Relaxed surfaces of PrTa2Si2C (P4/mmm)

Miller indices refer to the conventional cell with roughly a = 4.3 Å, c = 5.7 Å. A slab's termination, or an adsorbate's site, needn't be the most stable one. Unless it was free, the lattice is the bulk crystal's, which may come from another functional.

A (001) slab (3 C, 3 Pr, 6 Si and 6 Ta atoms), relaxed in r2SCAN with the first 8 atoms held:
18
Lattice="4.2873 0 0 0 4.2873 0 0 0 31.3566" pbc="T T F"
Si 2.144 2.144 12.243
Pr 0 0 13.447
Si 2.144 2.144 14.651
C 0 0 16.28
Ta 2.144 0 16.28
Ta 0 2.144 16.28
Si 2.144 2.144 17.91
Pr 0 0 19.114
Pr 0 0 8.006
Si 2.144 2.144 8.823
C 0 0 10.505
Ta 2.144 0 10.645
Ta 0 2.144 10.645
Si 2.144 2.144 20.288
C 0 0 21.856
Ta 2.144 0 22.017
Ta 0 2.144 22.017
Si 2.144 2.144 23.444
